Relaxed structures from a DFT study of one Ir atom on free-standing monolayer 1H-MoTe2 with two Te vacancies, one in each face and as close as they can be

They can include metastable forms and reference structures, such as a clean host or a free molecule. Learned potentials proposed many of the starting structures, and made any amorphous part.

A slab (IrMo21Te40, net moment 3 μB), relaxed in r2SCAN+rVV10:
62
Lattice="15.928 3.0653 0 -10.6187 12.2614 0 0 0 18" pbc="T T F"
Te -1.751 3.043 7.101
Te 1.748 3.04 7.104
Te 8.839 3.059 7.144
Te 12.418 3.06 7.105
Te -3.534 6.144 7.147
Te 3.536 6.142 7.144
Te -1.771 9.196 7.145
Te 1.754 9.196 7.147
Te 8.858 9.194 7.144
Te -7.11 12.255 7.102
Te -3.533 12.25 7.148
Te 3.547 12.292 7.103
Te 7.067 12.292 7.106
Te 7.077 6.132 7.151
Te 5.284 3.049 7.329
Te -0.002 6.081 7.334
Te 10.644 6.119 7.329
Te -5.352 9.222 7.334
Te 5.305 9.227 7.329
Te 0.042 12.286 7.335
Mo 2.033 1.17 9.008
Mo -0.003 3.853 9.007
Mo 10.625 3.915 8.993
Mo 7.178 4.143 8.992
Mo -3.382 4.168 8.996
Mo 3.384 4.167 8.993
Mo 13.895 4.243 9.008
Mo -5.311 7.028 8.995
Mo 5.304 7.04 8.992
Mo -1.878 7.216 8.995
Mo 1.877 7.215 8.994
Mo 8.75 7.213 8.992
Mo -0.003 10.093 8.995
Mo -7.281 10.337 9.008
Mo -3.431 10.28 8.995
Mo 3.389 10.316 8.996
Mo 7.224 10.312 8.994
Mo 5.304 12.981 9.009
Mo -5.32 13.107 8.996
Mo -1.879 13.347 8.995
Mo 1.971 13.4 9.008
Ir -0.002 0.001 9.399
Te 5.283 3.052 10.657
Te -0.001 6.091 10.663
Te 10.642 6.118 10.657
Te -5.344 9.216 10.664
Te 5.307 9.225 10.658
Te 0.032 12.282 10.664
Te 8.838 3.061 10.843
Te -3.536 6.143 10.842
Te 3.538 6.141 10.842
Te 7.077 6.132 10.833
Te -1.771 9.196 10.846
Te 1.755 9.194 10.842
Te 8.857 9.192 10.843
Te -3.532 12.252 10.842
Te -1.76 3.049 10.898
Te 1.761 3.047 10.892
Te 12.406 3.069 10.893
Te -7.101 12.261 10.898
Te 3.546 12.281 10.899
Te 7.066 12.277 10.892

A slab (IrMo21Te40, net moment 3 μB), relaxed in r2SCAN+rVV10:
62
Lattice="15.928 3.0653 0 -10.6187 12.2614 0 0 0 18" pbc="T T F"
Te 12.443 2.947 7.114
Te 0.009 6.299 7.094
Te -5.277 9.168 7.123
Te 3.378 12.22 7.073
Te 5.343 3.114 7.203
Te 8.899 3.09 7.226
Te -3.488 6.084 7.228
Te 10.707 6.107 7.208
Te 3.562 6.232 7.179
Te 7.127 6.191 7.217
Te -1.815 9.222 7.208
Te 1.753 9.232 7.212
Te 5.332 9.288 7.206
Te 8.85 9.27 7.233
Te -0.099 12.237 7.174
Te -7.142 12.286 7.219
Te -3.588 12.273 7.199
Te -1.556 2.877 7.332
Te 1.805 3.126 7.327
Te 6.918 12.558 7.313
Mo 5.314 1.077 9
Ir 0.331 1.765 9
Mo 14.262 3.266 9
Mo -3.459 4.014 9
Mo 7.116 4.132 9
Mo 10.733 4.064 9
Mo 3.646 4.24 9
Mo 0.051 4.475 9
Mo -5.263 7.194 9
Mo -1.725 7.182 9
Mo 1.751 7.193 9
Mo 5.331 7.234 9
Mo 8.924 7.177 9
Mo -6.874 10.186 9
Mo -3.602 10.22 9
Mo -0.046 10.239 9
Mo 3.528 10.246 9
Mo 7.05 10.333 9
Mo -9.139 11.878 9
Mo 1.661 13.184 9
Mo -1.807 13.275 9
Mo 4.756 13.33 9
Te -1.556 2.877 10.669
Te 1.805 3.126 10.673
Te 6.918 12.558 10.687
Te 5.343 3.114 10.797
Te 8.899 3.09 10.774
Te -3.488 6.084 10.772
Te 10.707 6.107 10.792
Te 3.562 6.232 10.82
Te 7.127 6.191 10.783
Te -1.815 9.222 10.792
Te 1.753 9.231 10.788
Te 5.332 9.288 10.794
Te 8.85 9.27 10.768
Te -0.1 12.237 10.826
Te -7.142 12.286 10.782
Te -3.588 12.273 10.801
Te 12.443 2.947 10.886
Te 0.009 6.299 10.906
Te -5.277 9.168 10.877
Te 3.378 12.22 10.928

A slab (Mo21Te40), relaxed in r2SCAN+rVV10:
61
Lattice="15.928 3.0653 0 -10.6187 12.2614 0 0 0 18" pbc="T T F"
Te -1.7 2.901 7.226
Te 1.697 2.883 7.233
Te 5.303 3.052 7.207
Te 8.9 3.076 7.214
Te 12.578 3.098 7.233
Te -3.536 6.098 7.218
Te 0.001 6.092 7.212
Te 3.517 6.08 7.214
Te 7.076 6.132 7.209
Te 10.63 6.136 7.207
Te -5.349 9.213 7.212
Te -1.773 9.197 7.215
Te 1.792 9.22 7.218
Te 5.295 9.207 7.207
Te 8.81 9.239 7.214
Te -7.262 12.282 7.226
Te -3.576 12.273 7.217
Te 0.029 12.286 7.212
Te 3.643 12.409 7.226
Te 6.952 12.414 7.233
Mo 1.384 0.788 9
Mo 5.234 1.026 9
Mo 14.549 3.874 9
Mo -0.001 4.018 9
Mo 3.509 4.01 9
Mo 7.093 4.082 9
Mo 10.696 4.104 9
Mo -1.766 7.133 9
Mo 1.768 7.141 9
Mo 5.292 7.142 9
Mo 12.418 7.089 9
Mo -5.324 7.158 9
Mo 8.843 7.172 9
Mo -3.564 10.223 9
Mo 0.011 10.235 9
Mo -7.144 10.252 9
Mo 3.575 10.28 9
Mo 7.022 10.281 9
Mo -1.763 13.291 9
Mo 1.826 13.321 9
Mo 5.294 13.732 9
Te -1.7 2.9 10.774
Te 1.697 2.883 10.767
Te 5.303 3.052 10.793
Te 8.9 3.076 10.786
Te 12.578 3.098 10.767
Te -3.536 6.098 10.783
Te 0.001 6.092 10.788
Te 3.517 6.08 10.786
Te 7.076 6.132 10.791
Te 10.63 6.136 10.793
Te -5.349 9.213 10.788
Te -1.773 9.197 10.785
Te 1.792 9.22 10.783
Te 5.295 9.207 10.793
Te 8.81 9.239 10.786
Te -7.263 12.282 10.774
Te -3.576 12.273 10.783
Te 0.029 12.286 10.788
Te 3.643 12.409 10.774
Te 6.952 12.414 10.767
